Relaxed crystal structures

Ba(IO3)2 (C2/c), relaxed in HSE06:
{"group": "C2/c", "cell": {"a": 12.451, "b": 8.373, "c": 8.347, "beta": 127.72}, "sites": [["Ba", "4e", 0, 0.1473, 0.25], ["I", "8f", 0.182, 0.4716, 0.697], ["O", "8f", 0.0855, 0.3483, 0.0796], ["O", "8f", 0.147, 0.0468, 0.6475], ["O", "8f", 0.1838, 0.3978, 0.4955]]}

Ge(SeO3)2 (P21/c), relaxed in HSE06:
{"group": "P2_1/c", "cell": {"a": 5.063, "b": 6.972, "c": 8.84, "beta": 124.14}, "sites": [["Ge", "2a", 0, 0, 0], ["Se", "4e", 0.3049, 0.1709, 0.7927], ["O", "4e", 0.195, 0.095, 0.2392], ["O", "4e", 0.295, 0.7059, 0.5909], ["O", "4e", 0.2757, 0.1585, 0.9763]]}

Mg(IO3)2 (P21), relaxed in HSE06:
{"group": "P2_1", "cell": {"a": 5.506, "b": 5.382, "c": 9.368, "beta": 90.26}, "sites": [["Mg", "2a", 0.2299, 0, 0.2464], ["I", "2a", 0.265, 0.5755, 0.5631], ["I", "2a", 0.2761, 0.1096, 0.8981], ["O", "2a", 0.0112, 0.2211, 0.3768], ["O", "2a", 0.0946, 0.2943, 0.7777], ["O", "2a", 0.1554, 0.2098, 0.0662], ["O", "2a", 0.335, 0.7793, 0.4165], ["O", "2a", 0.4482, 0.7902, 0.1029], ["O", "2a", 0.4724, 0.7113, 0.6904]]}
